Relaxed structures from a DFT study of an O vacancy holding one H in amorphous Ga-Zn oxide (Ga:Zn = 5:1)

They can include metastable forms and reference structures, such as a clean host or a free molecule. Learned potentials proposed many of the starting structures, and made any amorphous part.

A periodic cell (Ga60HO101Zn12, charge +1), relaxed in HSE06:
174
Lattice="12.803 0 0 0 12.803 0 0 0 12.803" pbc="T T T"
O 0.419 2.156 0.108
Ga 9.53 3.204 0.322
Ga 2.477 9.996 0.285
Ga 3.905 7.24 0.364
Zn 11.984 10.52 0.38
O 10.083 1.495 0.463
O 7.636 6.396 0.483
O 5.359 0.274 0.588
O 9.047 11.792 0.582
Ga 2.147 2.235 0.777
O 11.032 4.256 0.812
Ga 6.904 8.031 0.908
O 10.495 9.301 0.942
Ga 7.18 12.486 0.943
O 5.517 4.274 0.979
O 12.78 7.386 1.043
Ga 5.873 2.158 1.156
O 11.936 12.3 1.205
O 2.291 0.408 1.364
O 1.045 10.509 1.396
O 3.861 10.574 1.421
O 8.3 3.648 1.621
Ga 7.074 5.034 1.553
Zn 1.157 5.881 1.609
O 5.178 8.071 1.585
Ga 3.978 12.421 1.577
Ga 8.749 10.174 1.672
O 3.101 6.168 1.838
Ga 10.168 12.749 1.759
O 7.343 1.303 2.007
Ga 11.439 8.093 2.056
O 4.398 2.304 2.216
O 1.947 3.412 2.186
Zn 3.866 4.239 2.221
O 6.989 11.181 2.24
Ga 0.75 12.454 2.195
O 8.04 8.579 2.348
Ga 10.978 4.991 2.51
O 10.28 6.746 2.68
Ga 4.459 9.277 2.813
O 9.79 11.116 2.918
Ga 8.645 2.382 3.027
O 12.703 5.302 2.984
Ga 1.199 9.626 3.087
O 10.005 1.085 3.187
O 0.116 1.198 3.15
O 7.274 5.866 3.153
O 2.738 8.663 3.281
O 4.569 12.647 3.306
Ga 8.644 7.199 3.39
O 12.458 8.748 3.455
O 10.069 3.87 3.571
Ga 3.385 6.686 3.644
Ga 1.268 2.582 3.678
O 1.206 11.421 3.744
Ga 6.117 11.697 3.802
Ga 4.374 1.563 3.89
O 4.405 5.052 3.927
O 4.888 7.704 4.196
O 5.171 10.172 4.287
Ga 11.407 0.965 4.437
O 2.813 2.208 4.623
Ga 6.272 6.529 4.561
O 1.944 6.194 4.743
Ga 9.843 10.72 4.698
O 8.207 2.673 4.816
Ga 0.321 5.28 4.76
O 5.447 2.51 5.027
O 7.877 7.398 5.024
O 6.688 0.052 5.081
O 0.514 3.496 5.09
O 10.318 9.017 5.191
O 10.855 12.124 5.318
Ga 9.779 3.551 5.36
Zn 11.986 8.137 5.384
Ga 1.444 12.267 5.352
Ga 4.78 4.188 5.538
O 0.111 0.708 5.659
O 10.983 2.23 5.746
O 8.261 10.603 5.691
O 3.064 0.06 5.835
Ga 4.619 9.069 5.792
Ga 6.999 1.837 5.95
O 11.997 6.161 5.872
O 5.846 5.595 6.069
Zn 8.622 8.685 6.195
O 0.951 8.473 6.251
Ga 2.117 7.043 6.363
Ga 3.074 2.004 6.539
O 3.839 7.511 6.541
Ga 12.688 2.451 6.616
O 9.645 4.788 6.648
O 3.362 10.228 6.644
Ga 7.339 11.897 6.579
O 0.671 11.289 6.765
O 3.57 3.821 6.858
Ga 11.814 12.192 6.873
O 6.008 8.64 7.038
O 7.976 0.698 7.206
Ga 1.675 9.833 7.241
Ga 3.998 12.087 7.199
O 6.613 3.127 7.328
O 5.664 11.338 7.262
O 1.514 1.857 7.508
Ga 11.278 5.355 7.483
Ga 5.5 6.792 7.491
O 4.428 1.209 7.589
O 12.311 3.813 7.833
Zn 8.066 4.387 7.822
O 1.684 6.164 7.885
O 9.155 8.547 8.098
O 12.101 0.692 8.231
O 7.206 6.133 8.208
O 10.823 11.204 8.239
Zn 3.142 4.873 8.45
O 11.812 7.052 8.539
Ga 6 9.906 8.472
O 7.758 10.907 8.497
Ga 5.544 2.308 8.582
O 2.825 11.994 8.7
Ga 1.291 0.405 8.762
O 9.037 2.804 8.898
O 4.431 6.335 8.939
Ga 0.778 7.326 8.938
Ga 9.469 10.164 8.872
Ga 8.464 1.049 9.05
Ga 7.949 7.515 9.048
O 1.356 9.137 8.954
H 7.582 11.625 9.127
O 10.253 5.227 9.19
Zn 0.433 3.207 9.448
O 6.628 1.185 9.567
O 6.53 8.5 9.625
Ga 11.461 12.36 9.578
O 0.414 11.82 9.767
O 4.562 3.203 9.911
O 2.071 4.17 9.952
Ga 10.682 6.793 10
O 5.245 10.674 10.046
Ga 10.099 3.631 10.084
O 1.481 1.588 10.154
Ga 3.779 11.725 10.287
Ga 1.119 10.296 10.388
Ga 3.105 2.255 10.595
Ga 5.127 6.584 10.589
O 8.894 7.181 10.589
O 1.094 6.902 10.71
O 9.447 10.343 10.692
O 11.762 3.301 10.833
O 4.164 0.595 10.867
O 6.249 5.193 10.991
Ga 5.971 0.852 11.259
Ga 2.055 5.394 11.278
Zn 6.245 9.495 11.316
Ga 9.067 12.141 11.308
O 10.938 12.567 11.281
O 2.606 10.812 11.403
Zn 8.034 5.641 11.519
O 11.221 7.529 11.53
O 9.074 4.011 11.577
O 0.117 9.623 11.738
Ga 5.11 3.956 11.795
O 3.781 5.729 11.834
O 7.26 12.448 11.84
O 5.225 7.872 11.887
Zn 9.578 8.744 11.906
Ga 0.189 7.789 12.087
O 6.201 2.448 12.161
O 3.327 2.916 12.327
Zn 11.832 0.95 12.483
Ga 12.432 3.767 12.506
O 0.939 5.001 12.658
O 7.68 9.346 12.676
O 2.408 8.227 12.797

A periodic cell (Ga60HO101Zn12, charge +1), relaxed in r2SCAN:
174
Lattice="12.803 0 0 0 12.803 0 0 0 12.803" pbc="T T T"
O 0.539 2.256 0.074
O 2.443 8.204 0.087
Ga 2.495 9.98 0.277
O 10.215 1.54 0.417
Ga 9.572 3.233 0.351
Ga 3.967 7.255 0.393
Zn 12.028 10.435 0.417
O 8.992 11.885 0.417
O 5.305 0.316 0.607
O 7.602 6.363 0.581
Ga 2.241 2.247 0.835
O 11.041 4.322 0.82
O 10.491 9.271 0.858
Ga 7.102 12.472 0.934
O 12.708 7.371 0.957
O 5.582 4.235 1.081
Ga 7.027 8.002 1.111
O 11.97 12.29 1.073
Ga 5.875 2.197 1.198
O 2.309 0.399 1.383
O 1.054 10.495 1.401
O 3.863 10.567 1.447
Ga 8.734 10.19 1.542
Zn 1.181 5.974 1.611
O 5.241 8.089 1.612
Ga 10.167 12.776 1.614
O 8.343 3.636 1.664
Ga 7.121 5.043 1.738
Ga 3.997 12.408 1.657
O 3.135 6.165 1.852
O 7.345 1.291 1.992
Ga 11.411 8.079 2.021
O 4.352 2.273 2.231
O 1.949 3.43 2.22
O 7.023 11.176 2.236
Ga 0.766 12.417 2.17
Zn 3.869 4.231 2.259
Ga 10.962 5.025 2.543
O 8.135 8.649 2.491
O 9.87 11.13 2.714
O 10.291 6.777 2.76
Ga 4.492 9.296 2.828
O 12.719 5.336 2.947
Ga 8.656 2.344 3.028
O 9.988 1.019 3.131
O 0.095 1.164 3.09
Ga 1.231 9.601 3.091
O 7.416 5.897 3.292
O 2.771 8.653 3.329
O 4.695 12.617 3.345
O 12.468 8.734 3.416
O 10.17 3.784 3.572
Ga 1.261 2.536 3.671
Ga 3.411 6.68 3.657
O 1.232 11.395 3.731
Ga 8.923 7.57 3.785
Ga 4.413 1.522 3.925
O 4.438 5.058 3.929
Ga 6.298 11.634 3.912
O 4.912 7.693 4.232
O 5.196 10.166 4.321
Ga 11.382 0.891 4.379
Ga 9.747 10.658 4.472
O 2.818 2.185 4.615
Ga 6.32 6.511 4.586
Ga 0.319 5.227 4.719
O 1.959 6.124 4.726
O 8.216 2.635 4.813
O 10.108 8.851 4.803
O 5.455 2.546 5.034
O 0.465 3.436 5.075
O 7.981 10.753 5.148
O 6.615 0.132 5.195
O 7.809 7.466 5.229
O 10.798 11.976 5.237
Ga 9.798 3.492 5.347
Zn 11.914 8.053 5.251
Ga 1.472 12.217 5.348
Ga 4.763 4.201 5.542
O 0.078 0.613 5.595
O 10.944 2.11 5.742
O 3.08 0.042 5.824
O 11.942 6.116 5.782
Ga 4.553 9.037 5.769
Ga 6.999 1.85 5.982
O 5.837 5.587 6.106
O 0.899 8.402 6.192
Zn 7.812 9.059 6.198
Ga 2.085 6.971 6.348
Ga 3.067 1.997 6.525
Ga 12.641 2.37 6.609
O 9.628 4.741 6.615
O 3.794 7.501 6.569
O 3.34 10.225 6.611
Ga 7.401 11.907 6.607
O 0.66 11.215 6.728
Ga 11.8 12.104 6.772
O 3.564 3.809 6.866
O 5.961 8.659 7.041
Ga 1.659 9.751 7.188
Ga 4.01 12.081 7.2
O 8.059 0.674 7.277
O 5.699 11.398 7.327
O 6.665 3.109 7.386
Ga 11.261 5.319 7.446
O 1.491 1.823 7.461
Ga 5.466 6.785 7.508
O 4.415 1.212 7.59
O 12.249 3.752 7.819
Zn 8.089 4.432 7.835
O 7.966 10.422 7.814
O 1.73 6.061 7.871
O 12.121 0.603 8.137
O 10.828 11.115 8.188
O 7.159 6.157 8.256
Zn 3.194 4.809 8.502
O 11.923 6.866 8.456
Ga 6.117 9.998 8.499
Ga 5.506 2.323 8.597
O 9.539 8.23 8.551
Ga 1.287 0.393 8.745
O 2.801 11.978 8.682
Ga 9.465 10.043 8.826
Ga 0.832 7.231 8.927
O 1.346 9.079 8.912
O 9.113 2.715 8.977
O 4.408 6.348 8.974
Ga 8.345 1.042 9.119
O 10.064 5.304 9.11
Ga 7.944 7.449 9.198
Zn 0.386 3.242 9.444
Ga 11.511 12.254 9.466
O 6.547 1.199 9.63
Ga 10.545 6.999 9.73
O 6.701 8.672 9.658
O 0.424 11.786 9.827
O 4.496 3.242 9.871
O 2.043 4.16 9.997
O 1.407 1.604 10.125
Ga 10.075 3.752 10.099
O 5.251 10.689 10.05
Ga 3.775 11.723 10.268
Ga 1.165 10.229 10.36
Ga 3.026 2.309 10.586
Ga 5.105 6.531 10.632
O 9.422 10.399 10.644
O 1.166 6.925 10.712
O 11.759 3.441 10.839
O 8.784 7.108 10.798
O 4.048 0.618 10.864
H 10.399 0.961 10.865
O 11.016 0.234 11.043
O 6.233 5.138 11.013
Ga 8.716 12.076 11.15
Ga 5.837 0.818 11.316
Ga 2.08 5.409 11.314
O 11.211 7.671 11.268
Zn 6.233 9.515 11.387
O 2.637 10.768 11.384
O 9.03 3.97 11.605
Zn 7.986 5.583 11.648
O 5.2 7.893 11.841
O 0.185 9.616 11.755
O 6.965 12.212 11.822
Ga 5.098 3.934 11.854
O 3.807 5.703 11.889
Zn 9.539 8.699 11.856
Ga 0.099 7.763 11.996
O 6.192 2.421 12.175
O 3.363 2.941 12.33
Ga 12.454 3.84 12.522
Zn 12.026 0.996 12.552
O 0.961 5.066 12.691
O 7.711 9.332 12.779

A periodic cell (Ga60HO101Zn12, charge +1), relaxed in HSE06:
174
Lattice="12.803 0 0 0 12.803 0 0 0 12.803" pbc="T T T"
O 0.52 2.255 0.071
O 2.453 8.217 0.097
Ga 2.501 9.988 0.282
O 10.197 1.537 0.416
Ga 9.566 3.233 0.354
Ga 3.964 7.259 0.395
Zn 12.03 10.441 0.418
O 8.987 11.88 0.422
O 5.308 0.311 0.625
O 7.585 6.356 0.586
Ga 2.218 2.243 0.821
O 11.038 4.312 0.828
O 12.695 7.368 0.937
O 10.498 9.274 0.867
Ga 7.101 12.469 0.941
O 5.58 4.222 1.074
Ga 7.032 7.995 1.126
O 11.968 12.295 1.084
Ga 5.88 2.184 1.201
O 2.308 0.403 1.386
O 1.058 10.503 1.399
Ga 8.735 10.19 1.541
O 3.858 10.579 1.455
Zn 1.178 5.986 1.599
O 5.243 8.102 1.605
Ga 10.161 12.774 1.617
O 8.336 3.627 1.667
Ga 7.114 5.031 1.737
Ga 3.995 12.417 1.669
O 3.135 6.173 1.857
O 7.355 1.286 1.988
Ga 11.417 8.078 2.017
O 1.963 3.405 2.22
O 7.023 11.181 2.247
Ga 0.767 12.421 2.171
O 4.38 2.269 2.252
Zn 3.871 4.221 2.259
Ga 10.965 5.027 2.545
O 8.146 8.649 2.489
O 9.857 11.137 2.718
O 10.298 6.781 2.762
Ga 4.485 9.295 2.825
O 12.72 5.336 2.944
Ga 8.66 2.337 3.028
O 10.005 1.028 3.126
O 0.109 1.159 3.103
Ga 1.237 9.61 3.085
O 7.386 5.885 3.285
O 2.773 8.664 3.331
O 12.485 8.727 3.401
O 4.685 12.617 3.358
O 10.159 3.797 3.571
Ga 1.28 2.526 3.676
Ga 3.416 6.672 3.659
O 1.23 11.397 3.728
Ga 8.951 7.6 3.791
Ga 4.427 1.525 3.936
O 4.407 5.042 3.938
Ga 6.282 11.637 3.91
O 4.91 7.685 4.229
O 5.199 10.156 4.317
Ga 11.391 0.893 4.379
Ga 9.751 10.67 4.475
O 2.83 2.171 4.624
Ga 6.33 6.524 4.587
Ga 0.329 5.228 4.712
O 1.955 6.144 4.728
O 8.229 2.619 4.815
O 10.127 8.864 4.787
O 5.464 2.543 5.051
O 0.485 3.44 5.067
O 6.625 0.124 5.192
O 7.823 7.47 5.215
Zn 11.93 8.053 5.244
O 7.999 10.751 5.169
O 10.804 11.983 5.238
Ga 9.803 3.488 5.34
Ga 1.469 12.216 5.347
Ga 4.767 4.201 5.542
O 0.081 0.611 5.597
O 10.966 2.123 5.729
O 3.072 0.034 5.835
O 11.952 6.111 5.777
Ga 4.548 9.041 5.769
Ga 7.01 1.844 5.985
O 5.833 5.596 6.097
O 0.901 8.407 6.205
Zn 7.794 9.061 6.195
Ga 2.088 6.985 6.347
Ga 3.073 1.995 6.53
Ga 12.657 2.379 6.598
O 9.639 4.731 6.611
O 3.798 7.505 6.564
O 3.337 10.221 6.62
Ga 7.396 11.903 6.61
O 0.654 11.208 6.715
Ga 11.804 12.107 6.771
O 3.577 3.804 6.871
O 5.957 8.664 7.038
Ga 1.656 9.757 7.195
Ga 4.007 12.081 7.203
O 8.051 0.666 7.282
O 5.694 11.397 7.325
O 6.681 3.099 7.395
Ga 11.268 5.314 7.441
O 1.495 1.819 7.453
Ga 5.463 6.791 7.503
O 4.42 1.211 7.588
O 12.267 3.756 7.808
Zn 8.083 4.455 7.81
O 7.957 10.431 7.828
O 1.732 6.088 7.873
O 12.134 0.594 8.134
O 7.159 6.174 8.243
O 10.824 11.123 8.192
Zn 3.181 4.821 8.491
O 11.917 6.863 8.452
Ga 6.116 10.005 8.502
Ga 5.51 2.319 8.596
O 9.531 8.24 8.555
Ga 1.291 0.398 8.742
O 2.806 11.987 8.686
Ga 9.46 10.053 8.828
Ga 0.82 7.24 8.927
O 1.34 9.085 8.916
O 9.144 2.686 9.001
O 4.417 6.343 8.969
Ga 8.343 1.04 9.119
O 10.068 5.299 9.104
Ga 7.937 7.458 9.195
Zn 0.391 3.252 9.448
Ga 11.523 12.255 9.461
O 6.552 1.202 9.633
Ga 10.532 6.998 9.715
O 6.697 8.678 9.651
O 0.432 11.784 9.819
O 4.503 3.222 9.879
O 2.049 4.172 9.995
O 5.243 10.684 10.049
O 1.423 1.611 10.112
Ga 10.076 3.756 10.105
Ga 3.772 11.717 10.27
Ga 1.161 10.231 10.365
Ga 3.039 2.298 10.589
Ga 5.08 6.511 10.637
O 9.406 10.397 10.643
O 1.144 6.926 10.713
H 10.379 0.936 10.85
O 11.763 3.468 10.837
O 8.774 7.099 10.784
O 4.056 0.605 10.87
O 11.024 0.239 11.026
O 6.215 5.132 11.023
O 11.191 7.677 11.25
Ga 8.701 12.068 11.151
Ga 5.843 0.816 11.312
Ga 2.067 5.414 11.312
Zn 6.221 9.49 11.385
O 2.632 10.764 11.384
O 9.039 3.98 11.612
Zn 7.973 5.583 11.649
O 0.17 9.618 11.746
O 5.186 7.879 11.833
O 6.963 12.219 11.834
Ga 5.098 3.919 11.862
O 3.789 5.706 11.892
Zn 9.527 8.699 11.85
Ga 0.068 7.77 11.981
O 6.186 2.409 12.181
O 3.36 2.927 12.332
Ga 12.446 3.844 12.523
Zn 12.002 0.996 12.556
O 0.96 5.056 12.69
O 7.708 9.321 12.789
